Relaxed structures from a DFT study of these cases:
- an O vacancy near the interface of amorphous HfO2 on amorphous InGaZnO4
- an O vacancy with added H near the interface of amorphous HfO2 on amorphous InGaZnO4

They can include metastable forms and reference structures, such as a clean host or a free molecule. Learned potentials proposed many of the starting structures, and made any amorphous part.

A periodic cell (Ga20HHf40In20O159Zn20, charge +1), relaxed in r2SCAN:
260
Lattice="11 0 0 0 11 0 0 0 26.3517" pbc="T T T"
O 7.88 1.036 0.037
O 6.079 8.386 0.103
In 1.739 9.298 0.261
O 4.412 5.694 0.449
O 5.185 0.073 0.453
Ga 0.887 4.335 0.717
O 3.464 8.258 0.673
In 9.526 2.17 0.887
O 10.382 5.588 0.895
Zn 5.247 2.014 0.997
O 0.221 7.957 1.125
O 7.631 9.786 1.528
Zn 6.989 7.508 1.618
O 7.194 5.432 1.708
In 4.851 9.572 1.833
O 0.749 10.299 1.847
In 1.888 1.046 1.915
In 9.702 9.576 1.862
O 0.765 2.849 1.984
O 1.857 5.372 1.98
Zn 7.281 0.604 2.073
O 3.67 2.155 2.19
In 3.657 6.597 2.224
O 6.642 2.433 2.34
Ga 9.007 5.516 2.252
O 8.803 7.468 2.301
Ga 0.667 6.769 2.484
O 9.271 0.849 2.626
O 9.232 3.661 2.648
O 5.372 7.758 2.796
O 3.203 10.45 2.831
Zn 2.962 3.771 2.908
Zn 6.191 4.214 2.913
O 1.996 7.838 3.13
O 5.848 10.876 3.393
O 4.508 4.889 3.472
O 10.465 5.935 3.646
Ga 1.61 9.624 3.58
Zn 4.227 0.943 3.719
In 0.111 3.848 3.793
Zn 8.144 2.474 3.861
O 10.344 9.309 3.926
O 1.225 0.641 4.088
O 7.664 6.017 4.545
In 9.125 7.626 4.518
In 10.19 0.4 4.586
O 1.999 4.009 4.589
In 5.792 7.217 4.78
Ga 6.834 10.409 4.846
O 6.76 3.303 5.025
O 3.674 6.839 4.951
O 7.298 8.684 4.985
O 8.16 0.719 5.214
O 10.188 2.651 5.195
O 3.733 1.748 5.39
O 2.059 9.459 5.436
In 3.64 4.829 5.568
Ga 7.256 4.838 5.9
In 2.012 0.648 6.089
Zn 5.415 2.193 6.068
Ga 2.99 8.032 6.122
O 5.967 0.116 6.33
O 5.627 5.622 6.333
O 9.914 7.552 6.47
O 10.946 10.773 6.487
O 4.747 8.493 6.716
Zn 0.387 8.833 6.758
Ga 10.623 3.08 6.94
Ga 7.728 1.022 7.074
O 0.074 4.794 7.402
O 8.33 4.926 7.402
O 1.812 7.466 7.397
Ga 4.867 10.168 7.471
O 0.985 1.946 7.605
O 3.268 4.533 7.596
Ga 9.767 6.122 7.565
O 6.451 2.284 7.702
Zn 5.5 6.973 7.747
O 3.134 10.754 7.71
O 9.175 2.205 7.764
Zn 1.725 5.651 8.102
O 8.432 10.636 8.062
In 10.38 0.419 8.432
O 7.146 7.301 8.676
O 0.596 9.581 8.815
In 7.78 3.503 8.933
O 5.723 10.434 9.059
Zn 2.019 2.285 9.154
In 7.538 9.21 9.234
Ga 4.178 4.547 9.285
O 4.483 6.455 9.303
O 10.283 6.698 9.302
Ga 2.372 10.024 9.26
Zn 5.484 1.416 9.432
O 3.92 2.684 9.535
O 6.075 4.493 10.019
Ga 10.885 8.368 10.026
O 3.629 8.922 10.015
O 2.334 5.451 10.107
O 2.16 0.492 10.297
O 7.134 2.017 10.294
O 10.07 0.985 10.392
O 9.277 9.113 10.546
O 9.017 4 10.588
In 6.315 6.599 10.561
Ga 3.132 7.166 10.571
Ga 9.607 5.73 10.745
O 1.322 2.764 10.943
O 1.357 7.952 11.068
O 6.485 8.808 11.114
Ga 4.908 9.875 11.1
O 5.061 0.7 11.329
In 8.283 0.695 11.323
Zn 0.624 0.71 11.537
O 8.185 6.544 11.498
In 3.386 1.868 11.571
Ga 1.671 4.426 11.61
Zn 6.652 3.367 11.733
O 10.957 5.24 11.919
O 4.551 6.774 11.934
O 3.483 3.97 12.023
In 8.503 8.447 12.428
In 9.735 3.292 12.489
O 0.319 10.046 12.563
O 4.205 9.44 12.779
O 7.884 2.201 12.903
Ga 4.401 5.226 12.909
Ga 1.046 8.407 12.935
O 8.117 10.549 12.994
O 10.745 1.647 13.215
O 6.028 4.407 13.22
O 2.655 1.099 13.363
O 2.018 6.746 13.378
O 10.361 7.565 13.391
Zn 5.486 8.235 13.453
O 1.283 4.009 13.602
O 7.245 7.825 13.908
Zn 10.178 10.765 13.869
Hf 0.205 5.798 14.025
Zn 3.275 10.384 14.123
O 9.606 4.526 14.195
Hf 1.393 2.197 14.441
Hf 7.375 0.984 14.604
O 1.855 8.893 14.726
O 4.146 5.493 14.765
O 5.653 2.279 15.093
Zn 8.24 6.98 15.243
Hf 2.952 7.17 15.216
Hf 5.697 4.284 15.326
O 4.704 8.206 15.317
O 8.921 10.898 15.369
O 0.641 0.314 15.515
O 8.393 2.373 15.738
O 6.046 10.834 15.689
O 7.318 5.3 15.835
O 1.311 5.971 15.793
H 9.702 6.301 15.769
O 2.827 2.65 15.872
O 0.089 2.755 16.009
O 3.315 10.75 16.048
Hf 9.187 4.181 16.196
Hf 4.489 1.298 16.509
Hf 9.983 1.108 16.562
O 7.662 8.197 16.735
Hf 5.855 9.046 16.732
Hf 1.352 9.783 16.668
O 2.511 7.874 17.148
O 10.821 8.222 17.13
O 5.373 4.201 17.328
Hf 1.716 3.339 17.496
O 10.879 4.558 17.486
Hf 0.82 6.563 17.716
O 5.23 7.37 17.884
O 10.468 10.598 17.85
O 5.796 1.42 18.031
O 8.348 4.562 17.992
Hf 6.718 5.953 18.184
Hf 9.076 8.764 18.171
O 9.356 2.04 18.265
O 3.405 2.229 18.265
O 2.236 10.282 18.344
O 5.119 9.873 18.498
O 2.156 5.098 18.59
O 7.974 10.407 18.588
O 0.953 2.079 18.761
Hf 3.595 8.486 19.015
O 8.128 7.144 19.096
Hf 5.16 3.156 19.15
Hf 9.894 3.857 19.285
O 10.633 6.034 19.388
Hf 9.64 0.514 19.628
O 1.645 7.666 19.575
Hf 2.53 0.826 19.698
O 5.849 5.171 19.733
Hf 6.302 0.233 19.761
O 10.001 8.75 19.996
O 6.806 2.423 20.136
O 4.517 1.233 20.366
O 8.655 4.769 20.541
Hf 1.45 5.697 20.499
O 0.457 0.132 20.596
O 4.255 7.519 20.626
O 2.985 9.865 20.588
O 9.654 2.267 20.758
O 4.098 3.801 20.797
O 0.466 4.013 20.781
O 8.124 0.169 20.936
Hf 9.28 6.7 20.912
Hf 0.772 9.092 21.055
O 2.242 1.937 21.418
O 5.982 9.9 21.423
Hf 4.7 5.662 21.636
Hf 7.557 3.467 21.687
O 0.22 6.982 21.764
O 7.883 7.812 21.819
Hf 0.356 2.214 21.899
O 2.595 5.928 22.079
Hf 4.114 2.298 22.333
O 6.558 5.147 22.285
Hf 4.18 9.191 22.262
Hf 7.9 9.755 22.389
O 2.082 8.679 22.59
O 10.104 9.508 22.55
O 4.03 0.179 22.83
O 6.16 2.377 22.835
O 9.012 5.688 22.862
O 5.106 7.352 23.071
O 4.183 4.253 23.23
O 8.698 2.901 23.261
O 0.601 0.791 23.45
O 0.404 3.376 23.527
Hf 7.272 6.698 23.547
Hf 1.539 6.977 23.524
O 8.527 0.082 23.992
O 7.275 8.732 24.104
O 3.256 2.074 24.284
Hf 9.691 4.415 24.354
Hf 10.398 10.395 24.378
O 6.124 0.281 24.55
O 3.972 9.228 24.494
Hf 7.283 1.993 24.582
O 0.108 6.001 24.63
O 2.968 6.326 24.737
Hf 4.123 0.208 24.87
O 5.909 5.819 24.879
O 0.628 8.601 24.892
Hf 1.203 2.038 25.01
Hf 4.022 4.337 25.203
O 8.491 6.303 25.269
Hf 4.61 7.4 25.333
O 8.246 3.585 25.627
O 5.578 3.025 25.703
Hf 7.277 10.011 25.785
O 10.786 0.788 25.91
O 10.753 3.334 25.924
Hf 10.151 7.253 25.891
O 9.306 9.23 25.903
O 2.274 3.666 26.008
O 2.38 0.36 26.107
Zn 6.902 4.86 26.249

A periodic cell (Ga20HHf40In20O159Zn20, charge +3), relaxed in r2SCAN:
260
Lattice="11 0 0 0 11 0 0 0 26.3517" pbc="T T T"
O 7.86 1.01 0.091
O 6.078 8.39 0.116
In 1.733 9.302 0.245
O 4.423 5.706 0.436
O 5.19 0.091 0.454
Ga 0.894 4.347 0.713
O 3.46 8.26 0.662
In 9.53 2.184 0.888
O 10.383 5.594 0.887
Zn 5.223 2.042 0.985
O 0.211 7.965 1.123
Zn 6.992 7.518 1.62
O 7.609 9.787 1.564
O 7.189 5.425 1.707
In 4.835 9.572 1.814
In 1.888 1.056 1.909
In 9.72 9.582 1.852
O 0.768 10.3 1.853
Zn 7.257 0.614 2.035
O 0.77 2.862 1.99
O 1.869 5.386 1.971
O 3.67 2.164 2.189
Ga 9.014 5.511 2.24
In 3.664 6.603 2.229
O 6.663 2.43 2.321
O 8.789 7.468 2.282
Ga 0.675 6.782 2.479
O 9.242 0.837 2.625
O 9.232 3.66 2.647
O 5.375 7.769 2.792
O 3.224 10.463 2.843
Zn 2.957 3.781 2.901
Zn 6.221 4.207 2.954
O 2.006 7.848 3.121
O 5.882 10.917 3.364
O 4.521 4.879 3.466
O 10.459 5.948 3.63
Ga 1.635 9.632 3.584
Zn 4.233 0.957 3.715
In 0.111 3.855 3.797
Zn 8.193 2.461 3.898
O 10.322 9.297 3.917
O 1.22 0.634 4.092
O 7.658 6.009 4.528
In 9.121 7.618 4.527
In 10.191 0.371 4.598
O 1.999 4.019 4.584
In 5.785 7.219 4.782
Ga 6.84 10.408 4.837
O 3.672 6.833 4.94
O 6.757 3.298 5.005
O 7.292 8.681 4.97
O 8.164 0.708 5.226
O 10.168 2.652 5.187
O 3.733 1.75 5.386
O 2.071 9.456 5.438
In 3.644 4.824 5.567
Ga 7.255 4.835 5.89
In 2.013 0.642 6.094
Zn 5.416 2.181 6.063
Ga 2.989 8.02 6.124
O 5.964 0.095 6.328
O 5.63 5.617 6.329
O 9.901 7.537 6.482
O 10.951 10.753 6.497
O 4.752 8.47 6.726
Zn 0.379 8.812 6.778
Ga 10.604 3.075 6.94
Ga 7.72 0.986 7.089
O 0.055 4.784 7.427
O 8.324 4.9 7.391
O 1.809 7.454 7.398
Ga 4.862 10.148 7.473
O 0.972 1.943 7.603
O 3.269 4.526 7.595
Ga 9.745 6.114 7.589
O 6.429 2.253 7.711
O 3.135 10.753 7.716
O 9.161 2.182 7.759
Zn 5.532 6.959 7.754
Zn 1.719 5.633 8.089
O 8.434 10.606 8.077
In 10.379 0.412 8.439
O 7.186 7.258 8.7
O 0.568 9.557 8.837
In 7.782 3.484 8.924
O 5.723 10.417 9.068
Zn 1.985 2.302 9.163
Ga 4.172 4.548 9.283
O 4.503 6.452 9.306
O 10.235 6.693 9.335
In 7.563 9.179 9.255
Ga 2.345 10.024 9.25
Zn 5.476 1.429 9.422
O 3.905 2.683 9.55
O 6.079 4.478 10.028
O 3.602 8.916 9.995
O 2.368 5.429 10.115
Ga 10.876 8.353 10.07
O 2.115 0.486 10.294
O 7.139 1.972 10.276
O 10.066 0.961 10.407
O 8.992 3.988 10.59
In 6.322 6.587 10.571
Ga 3.125 7.16 10.555
O 9.251 9.047 10.613
Ga 9.607 5.71 10.779
O 1.322 2.787 10.953
Ga 4.922 9.864 11.006
O 1.359 7.922 11.091
O 6.464 8.763 11.097
O 5.027 0.697 11.273
In 8.286 0.664 11.351
Zn 0.609 0.609 11.558
In 3.344 1.864 11.57
Ga 1.686 4.444 11.637
Zn 6.728 3.365 11.707
O 8.172 6.446 11.657
O 10.97 5.229 11.923
O 4.529 6.801 11.935
O 3.486 3.952 12.114
In 9.833 3.239 12.435
In 8.566 8.47 12.563
O 0.212 9.949 12.558
O 4.281 9.533 12.751
O 7.899 2.192 12.881
Ga 4.429 5.248 12.909
Ga 1.019 8.341 12.965
O 8.014 10.522 13.014
O 10.757 1.575 13.195
O 6.163 4.564 13.161
O 2.63 1.038 13.333
O 1.999 6.69 13.416
O 10.36 7.493 13.44
Zn 5.498 8.262 13.382
O 1.182 3.944 13.609
Zn 7.74 5.814 13.721
O 7.187 7.655 13.858
O 9.397 4.607 14.025
Zn 10.237 10.738 13.951
Hf 0.201 5.734 14.109
Zn 3.269 10.345 14.136
Hf 1.403 2.139 14.461
Hf 7.379 0.973 14.603
O 4.19 5.486 14.749
O 1.854 8.879 14.697
O 5.627 2.27 15.059
Hf 2.965 7.15 15.223
O 4.703 8.216 15.23
Hf 5.668 4.245 15.395
O 8.925 10.885 15.376
O 0.64 0.319 15.508
O 8.399 2.364 15.716
O 7.357 5.211 15.675
O 6.049 10.837 15.702
O 1.455 5.834 15.83
H 10.077 5.981 15.8
O 2.838 2.631 15.857
O 0.055 2.786 15.948
O 3.307 10.733 16.05
Hf 9.183 4.214 16.186
Hf 4.495 1.265 16.51
Hf 9.971 1.136 16.563
Hf 5.838 9.02 16.714
Hf 1.318 9.762 16.687
O 7.535 8.08 16.903
O 2.457 7.892 17.118
O 10.794 8.206 17.101
O 5.389 4.26 17.332
Hf 1.737 3.356 17.486
O 10.891 4.483 17.549
Hf 0.771 6.523 17.655
O 10.472 10.595 17.825
O 8.334 4.637 17.941
O 5.097 7.389 17.852
O 5.816 1.45 18.025
Hf 6.755 6.09 18.142
Hf 9.042 8.759 18.135
O 9.346 2.042 18.272
O 3.437 2.26 18.259
O 2.229 10.276 18.342
O 5.117 9.892 18.489
O 2.157 5.116 18.59
O 7.983 10.429 18.575
O 0.982 2.042 18.704
Hf 3.57 8.498 18.988
Hf 5.191 3.201 19.14
O 8.125 7.17 19.176
Hf 9.878 3.851 19.288
O 10.616 6.051 19.372
Hf 9.64 0.489 19.624
O 1.637 7.684 19.569
Hf 6.301 0.239 19.742
Hf 2.536 0.842 19.681
O 5.847 5.271 19.692
O 9.995 8.803 19.978
O 6.815 2.463 20.143
O 4.53 1.247 20.363
O 8.643 4.782 20.532
Hf 1.434 5.71 20.466
O 0.465 0.152 20.6
O 4.256 7.57 20.63
O 2.969 9.886 20.588
O 9.652 2.258 20.759
O 4.133 3.821 20.775
O 0.457 4.009 20.751
O 8.113 0.176 20.932
Hf 9.279 6.711 20.91
Hf 0.785 9.102 21.019
O 2.251 1.962 21.399
O 5.977 9.909 21.423
Hf 4.708 5.694 21.582
Hf 7.569 3.485 21.694
O 0.211 7.001 21.756
O 7.89 7.821 21.846
Hf 0.358 2.213 21.883
O 2.594 5.941 22.044
Hf 4.175 9.201 22.236
Hf 4.119 2.311 22.305
O 6.547 5.16 22.28
Hf 7.898 9.77 22.387
O 2.072 8.69 22.588
O 10.068 9.537 22.563
O 4.024 0.198 22.823
O 6.167 2.391 22.858
O 8.997 5.668 22.86
O 5.105 7.353 23.074
O 4.176 4.265 23.196
O 8.7 2.898 23.273
O 0.601 0.795 23.456
O 0.399 3.379 23.52
Hf 7.267 6.703 23.537
Hf 1.534 6.98 23.489
O 8.504 0.099 24.029
O 7.256 8.741 24.111
O 3.265 2.103 24.282
Hf 9.695 4.41 24.356
Hf 10.398 10.405 24.375
O 3.968 9.24 24.49
O 6.109 0.294 24.561
Hf 7.28 1.998 24.571
O 0.1 6.014 24.616
O 2.965 6.326 24.728
Hf 4.106 0.222 24.853
O 5.888 5.812 24.876
O 0.608 8.618 24.891
Hf 1.197 2.054 25.004
Hf 4.008 4.331 25.156
O 8.477 6.306 25.267
Hf 4.592 7.412 25.308
O 8.248 3.569 25.648
O 5.583 3.053 25.709
Hf 7.267 10.006 25.765
O 10.774 0.808 25.922
O 10.758 3.348 25.925
Hf 10.144 7.256 25.883
O 9.29 9.242 25.933
O 2.276 3.675 26.005
O 2.375 0.369 26.102
Zn 6.874 4.841 26.25

A periodic cell (Ga20HHf40In20O159Zn20, net moment 1 μB), relaxed in r2SCAN:
260
Lattice="11 0 0 0 11 0 0 0 26.3517" pbc="T T T"
O 7.893 1.048 0.031
O 6.077 8.39 0.096
In 1.739 9.304 0.255
O 5.188 0.077 0.446
O 4.404 5.698 0.429
Ga 0.873 4.335 0.71
O 3.463 8.261 0.659
In 9.546 2.159 0.901
O 10.367 5.58 0.867
Zn 5.244 2.02 0.996
O 0.229 7.948 1.118
O 7.631 9.795 1.519
Zn 6.985 7.502 1.608
O 7.19 5.431 1.696
In 4.852 9.575 1.826
O 0.746 10.296 1.839
In 1.883 1.045 1.918
In 9.7 9.57 1.865
O 0.741 2.838 1.968
O 1.851 5.369 1.969
Zn 7.282 0.608 2.076
O 3.662 2.157 2.185
Ga 9.004 5.517 2.237
In 3.659 6.594 2.21
O 6.643 2.433 2.328
O 8.802 7.471 2.283
Ga 0.676 6.774 2.486
O 9.273 0.842 2.632
O 9.229 3.662 2.643
O 5.369 7.76 2.787
O 3.201 10.449 2.823
Zn 2.969 3.776 2.908
Zn 6.208 4.212 2.932
O 2.008 7.839 3.123
O 5.846 10.874 3.391
O 4.511 4.9 3.455
O 10.464 5.939 3.631
Ga 1.613 9.623 3.588
Zn 4.224 0.94 3.718
In 0.107 3.846 3.791
Zn 8.155 2.465 3.864
O 10.351 9.299 3.925
O 1.222 0.628 4.088
O 7.665 6.014 4.518
In 9.127 7.62 4.519
In 10.19 0.387 4.602
O 1.998 4.013 4.579
In 5.785 7.217 4.773
Ga 6.83 10.406 4.848
O 6.755 3.308 5
O 3.667 6.83 4.966
O 7.299 8.681 4.978
O 8.158 0.715 5.216
O 10.189 2.647 5.197
O 3.726 1.745 5.385
O 2.062 9.45 5.444
In 3.655 4.812 5.565
Ga 7.265 4.837 5.88
In 2.009 0.649 6.099
Zn 5.408 2.201 6.062
Ga 2.993 8.025 6.142
O 5.965 0.111 6.335
O 5.643 5.627 6.33
O 9.918 7.55 6.475
O 10.954 10.773 6.507
O 4.756 8.488 6.724
Zn 0.383 8.835 6.781
Ga 10.618 3.085 6.945
Ga 7.723 1.011 7.082
O 0.071 4.799 7.418
O 8.334 4.923 7.384
O 1.816 7.475 7.431
Ga 4.866 10.164 7.479
O 0.979 1.954 7.626
O 3.269 4.522 7.597
Ga 9.758 6.127 7.581
O 6.442 2.283 7.695
Zn 5.55 6.978 7.744
O 3.132 10.755 7.721
O 9.172 2.201 7.767
Zn 1.732 5.643 8.088
O 8.442 10.626 8.069
In 10.377 0.436 8.46
O 7.193 7.285 8.709
In 7.774 3.509 8.914
O 0.574 9.58 8.855
O 5.722 10.428 9.069
Zn 1.996 2.308 9.184
Ga 4.179 4.556 9.277
O 4.497 6.469 9.282
O 10.255 6.698 9.33
In 7.554 9.213 9.266
Ga 2.361 10.027 9.261
Zn 5.473 1.419 9.426
O 3.907 2.692 9.57
O 6.07 4.5 10.039
O 3.616 8.927 10.018
O 2.385 5.417 10.13
Ga 10.885 8.357 10.069
O 2.138 0.489 10.314
O 7.136 2.011 10.27
O 10.041 0.971 10.444
O 9.035 3.992 10.557
In 6.318 6.608 10.566
Ga 3.137 7.162 10.554
O 9.261 9.039 10.626
Ga 9.628 5.713 10.771
O 1.302 2.773 10.98
O 1.366 7.916 11.093
O 6.477 8.782 11.119
Ga 4.911 9.868 11.09
In 8.214 0.633 11.324
O 5.073 0.694 11.333
Zn 0.609 0.624 11.557
In 3.381 1.842 11.581
Ga 1.696 4.43 11.643
Zn 6.687 3.34 11.705
O 8.179 6.424 11.653
O 10.986 5.234 11.927
O 4.532 6.764 11.915
O 3.482 3.922 12.149
In 9.822 3.206 12.388
In 8.54 8.45 12.552
O 0.267 9.972 12.58
O 4.213 9.435 12.775
O 7.883 2.171 12.883
Ga 4.43 5.236 12.905
Ga 1.034 8.345 12.964
O 8.073 10.518 13.044
O 10.754 1.583 13.23
O 6.158 4.536 13.172
O 2.646 1.045 13.356
O 2.006 6.697 13.425
O 10.37 7.5 13.439
Zn 5.49 8.235 13.438
O 1.2 3.953 13.627
Zn 7.749 5.787 13.693
O 7.192 7.623 13.861
Zn 10.188 10.736 13.911
O 9.409 4.584 14.007
Hf 0.202 5.734 14.095
Zn 3.278 10.341 14.139
Hf 1.405 2.141 14.456
Hf 7.388 0.972 14.608
O 4.196 5.49 14.75
O 1.844 8.871 14.73
O 5.633 2.268 15.072
Hf 2.964 7.153 15.232
O 4.696 8.207 15.302
Hf 5.67 4.246 15.393
O 8.928 10.881 15.397
O 0.651 0.324 15.525
O 8.412 2.36 15.713
O 7.366 5.194 15.66
O 6.053 10.833 15.706
O 1.452 5.838 15.836
H 10.073 5.974 15.782
O 2.845 2.635 15.866
O 0.065 2.791 15.958
O 3.312 10.737 16.055
Hf 9.193 4.213 16.172
Hf 4.498 1.267 16.517
Hf 9.985 1.133 16.561
Hf 5.843 9.025 16.739
Hf 1.322 9.764 16.685
O 7.54 8.075 16.904
O 2.462 7.883 17.139
O 10.795 8.202 17.102
O 5.397 4.266 17.336
Hf 1.737 3.355 17.486
O 10.897 4.489 17.55
Hf 0.779 6.527 17.662
O 10.471 10.59 17.828
O 8.341 4.635 17.927
O 5.119 7.395 17.901
O 5.823 1.458 18.025
Hf 9.041 8.755 18.134
Hf 6.748 6.089 18.155
O 9.346 2.035 18.268
O 3.44 2.264 18.266
O 2.229 10.279 18.343
O 5.109 9.908 18.498
O 2.161 5.116 18.595
O 7.976 10.421 18.57
O 0.983 2.037 18.697
Hf 3.572 8.5 19.002
Hf 5.195 3.204 19.149
O 8.127 7.168 19.18
Hf 9.877 3.847 19.28
O 10.614 6.057 19.37
Hf 9.646 0.485 19.622
O 1.634 7.684 19.576
Hf 6.304 0.247 19.746
Hf 2.545 0.839 19.687
O 5.848 5.265 19.699
O 9.995 8.813 19.97
O 6.825 2.47 20.14
O 4.538 1.252 20.363
O 8.637 4.776 20.512
Hf 1.433 5.717 20.471
O 0.472 0.151 20.593
O 4.246 7.566 20.636
O 2.978 9.895 20.589
O 9.668 2.252 20.747
O 0.455 4.015 20.743
O 4.137 3.822 20.785
O 8.119 0.176 20.925
Hf 9.277 6.696 20.917
Hf 0.769 9.107 21.034
O 2.253 1.968 21.393
O 5.985 9.911 21.419
Hf 4.704 5.698 21.605
Hf 7.566 3.497 21.705
O 0.207 6.996 21.756
O 7.903 7.821 21.841
Hf 0.362 2.218 21.886
O 2.589 5.936 22.047
Hf 4.179 9.206 22.25
Hf 4.126 2.316 22.323
O 6.548 5.168 22.273
Hf 7.899 9.768 22.386
O 10.102 9.525 22.541
O 2.079 8.688 22.58
O 4.032 0.2 22.824
O 6.168 2.397 22.84
O 8.993 5.65 22.841
O 5.107 7.364 23.064
O 4.177 4.269 23.212
O 8.719 2.887 23.256
O 0.608 0.796 23.439
O 0.412 3.384 23.512
Hf 7.268 6.707 23.549
Hf 1.539 6.984 23.502
O 8.528 0.09 23.988
O 7.262 8.748 24.101
O 3.263 2.095 24.279
Hf 9.69 4.419 24.352
Hf 10.402 10.399 24.371
O 6.126 0.296 24.547
O 3.974 9.241 24.483
Hf 7.3 1.997 24.578
O 0.105 6.01 24.609
O 2.966 6.334 24.716
Hf 4.125 0.22 24.863
O 5.907 5.828 24.872
O 0.629 8.608 24.883
Hf 1.204 2.043 25
Hf 4.008 4.341 25.183
O 8.498 6.329 25.241
Hf 4.607 7.408 25.321
O 8.227 3.611 25.6
O 5.57 3.043 25.707
Hf 7.277 10.019 25.782
O 10.794 0.785 25.9
O 10.742 3.326 25.91
Hf 10.155 7.26 25.881
O 9.307 9.236 25.893
O 2.26 3.678 25.994
O 2.383 0.369 26.096
Zn 6.853 4.832 26.256
